Relaxed surfaces of HfTi3N4 (Cmmm)

Miller indices refer to the conventional cell with roughly a = 6.1 Å, b = 8.7 Å, c = 3.1 Å. A slab's termination, or an adsorbate's site, needn't be the most stable one. Unless it was free, the lattice is the bulk crystal's, which may come from another functional.

A (201) slab with O added as an adsorbate (Hf4N16OTi12), relaxed in r2SCAN with the first 16 atoms held:
33
Lattice="6.106 0 0 0.0065 6.106 0 0 0 21.5416" pbc="T T F"
N 3.082 3.079 6.229
N 6.099 6.093 6.227
Hf 1.538 1.537 6.305
N 6.091 3.078 6.275
N 3.085 6.088 6.275
Ti 4.563 1.564 6.445
Ti 1.569 4.561 6.445
Ti 4.569 4.564 6.423
N 1.552 1.551 8.39
N 4.557 1.554 8.426
Ti 3.061 3.058 8.448
N 1.559 4.555 8.426
N 4.562 4.558 8.391
Hf 0.001 0.001 8.469
Ti 3.056 0.002 8.505
Ti 0.005 3.056 8.505
Ti 4.619 1.564 10.547
Ti 1.487 4.529 10.545
N 3.022 0.022 10.645
Ti 1.497 1.548 10.568
N 0.022 3.026 10.612
Hf 4.598 4.553 10.59
N 0.019 0.021 10.67
N 3.027 3.027 10.664
Ti 0.009 0.038 12.632
Ti 3.021 0.011 12.59
N 4.562 1.494 12.725
N 1.512 4.635 12.722
N 1.505 1.489 12.754
Hf 3.017 3.041 12.762
N 4.55 4.634 12.79
Ti 6.083 3.066 13.195
O 0.01 3.05 14.825

A (201) slab with O added as an adsorbate (Hf4N16OTi12), relaxed in r2SCAN with the first 16 atoms held:
33
Lattice="6.106 0 0 0.0065 6.106 0 0 0 21.5416" pbc="T T F"
N 3.082 3.079 6.229
N 6.099 6.093 6.227
Hf 1.538 1.537 6.305
N 6.091 3.078 6.275
N 3.085 6.088 6.275
Ti 4.563 1.564 6.445
Ti 1.569 4.561 6.445
Ti 4.569 4.564 6.423
N 1.552 1.551 8.39
N 4.557 1.554 8.426
Ti 3.061 3.058 8.448
N 1.559 4.555 8.426
N 4.562 4.558 8.391
Hf 0.001 0.001 8.469
Ti 3.056 0.002 8.505
Ti 0.005 3.056 8.505
Ti 1.528 4.516 10.547
N 0.003 0.025 10.644
N 3.046 0.025 10.606
Ti 1.533 1.565 10.56
Ti 4.58 1.584 10.551
Hf 4.581 4.522 10.606
N 0.02 3.019 10.686
N 3.029 3.022 10.721
Ti 0.021 0.03 12.585
Ti 3.046 0.025 12.553
N 1.526 1.394 12.597
N 1.538 4.725 12.567
N 4.576 1.518 12.817
N 4.575 4.591 12.851
Ti 0.097 3.045 12.998
Hf 2.937 3.053 12.995
O 1.249 3.072 14.37
